Relaxed surfaces of PtS (P42/mmc)

Miller indices refer to the conventional cell with roughly a = 3.5 Å, c = 6.1 Å. A slab's termination, or an adsorbate's site, needn't be the most stable one. Unless it was free, the lattice is the bulk crystal's, which may come from another functional.

A (001) slab (12 Pt and 12 S atoms), relaxed in r2SCAN:
24
Lattice="3.4953 0 0 0 6.9906 0 0 0 32.5546" pbc="T T F"
S 3.435 3.839 8.55
S 3.435 6.663 8.55
Pt 0.584 1.756 8.911
Pt 1.711 3.828 10.144
Pt 1.711 6.673 10.144
S 3.454 3.571 11.687
S 3.454 6.931 11.687
Pt 3.428 1.756 13.174
Pt 3.431 5.251 13.259
S 3.418 0.04 14.743
S 3.418 3.471 14.743
Pt 1.672 0.008 16.271
Pt 1.672 3.503 16.271
S 3.418 3.535 17.799
S 3.418 6.967 17.799
Pt 3.431 1.756 19.283
Pt 3.428 5.251 19.368
S 3.454 0.076 20.855
S 3.454 3.435 20.855
Pt 1.711 0.333 22.398
Pt 1.711 3.178 22.398
Pt 0.584 5.251 23.631
S 3.435 0.343 23.992
S 3.435 3.168 23.992

A (102) slab (28 Pt and 28 S atoms), relaxed in r2SCAN:
56
Lattice="3.4953 0 0 0 18.5708 0 0 0 30.3239" pbc="T T F"
S 0 1.134 7.068
S 0 10.373 8.245
S 0 14.93 8.228
Pt 1.748 0.64 8.405
S 0 5.253 8.407
Pt 0 12.658 8.411
Pt 0 2.974 8.514
Pt 1.748 15.952 9.393
Pt 1.748 6.33 9.523
S 0 7.57 10.501
Pt 0 9.966 10.505
S 0 16.957 10.537
Pt 0 0.726 10.567
S 0 12.255 10.59
S 0 2.99 10.723
Pt 1.748 13.291 11.69
Pt 1.748 4.04 11.763
Pt 0 7.356 12.836
S 0 9.664 12.826
S 0 0.356 12.898
S 0 5.06 12.887
S 0 14.31 12.855
Pt 0 16.634 12.852
Pt 1.748 1.368 14.036
Pt 1.748 10.667 14.001
S 0 7.053 15.145
S 0 2.383 15.178
Pt 0 4.718 15.162
S 0 11.678 15.156
Pt 0 14.003 15.162
S 0 16.329 15.167
Pt 1.748 8.069 16.287
Pt 1.748 17.34 16.323
S 0 4.376 17.437
S 0 9.08 17.426
Pt 0 2.08 17.488
Pt 0 11.373 17.472
S 0 13.697 17.469
S 0 18.343 17.497
Pt 1.748 5.396 18.561
Pt 1.748 14.716 18.633
S 0 6.446 19.601
S 0 15.752 19.734
S 0 1.866 19.823
Pt 0 8.71 19.757
S 0 11.05 19.787
Pt 0 18.041 19.819
Pt 1.748 3.106 20.8
Pt 1.748 12.055 20.931
Pt 0 6.462 21.81
S 0 4.183 21.917
Pt 1.748 8.796 21.918
Pt 0 15.349 21.912
S 0 13.077 22.096
S 0 17.634 22.078
S 0 8.302 23.256

A (212) slab (32 Pt and 32 S atoms), relaxed in r2SCAN:
64
Lattice="7.8157 0 0 3.1263 13.7294 0 0 0 25.3531" pbc="T T F"
S 4.261 13.542 7.83
S 6.345 3.584 7.923
S 3.225 7.309 7.886
S 7.866 10.455 7.873
Pt 2.985 11.538 8.016
Pt 7.753 1.725 8.143
Pt 9.706 9.029 8.138
Pt 7.143 5.568 8.585
Pt 8.394 12.469 8.731
S 3.049 4.263 9.045
S 7.971 7.698 9.151
Pt 6.371 9.352 9.239
S 6.095 0.849 9.319
Pt 4.694 2.627 9.289
S 4.761 10.987 9.259
Pt 5.465 13.086 9.805
Pt 3.819 6.341 9.852
S 3.081 1.511 10.524
Pt 1.54 3.228 10.507
S 7.84 4.942 10.6
S 4.746 8.329 10.636
Pt 3.191 10.053 10.667
S 9.389 11.809 10.711
Pt 6.985 0.168 11.33
Pt 8.651 6.985 11.255
Pt 6.237 3.927 11.938
S 6.267 12.523 11.943
S 7.824 2.228 11.974
S 4.654 5.617 11.954
S 9.375 9.053 11.979
Pt 7.811 10.782 12.013
Pt 3.886 0.88 12.641
Pt 5.493 7.663 12.712
Pt 4.694 11.49 13.34
S 4.725 2.926 13.399
Pt 3.141 4.615 13.415
S 1.555 6.315 13.379
S 6.238 9.749 13.41
S 3.13 13.219 13.374
Pt 2.393 8.375 14.023
Pt 0.728 1.558 14.098
S 3.116 10.463 14.642
S 4.632 0.214 14.717
Pt 9.314 12.219 14.686
S 1.539 3.601 14.753
Pt 7.839 5.314 14.846
S 6.298 7.031 14.829
Pt 5.559 2.202 15.502
Pt 7.04 9.186 15.548
S 3.284 7.694 16.034
Pt 4.685 5.916 16.064
S 7.744 11.285 16.094
Pt 6.135 12.92 16.114
S 1.408 0.844 16.202
S 6.33 4.279 16.308
Pt 4.111 9.803 16.622
Pt 2.236 2.974 16.768
Pt 1.626 6.818 17.21
Pt 10.614 13.243 17.215
Pt 9.52 10.734 17.337
S 3.034 4.958 17.43
S 6.154 1.233 17.467
S 8.244 8.73 17.523
S 4.639 11.817 17.48
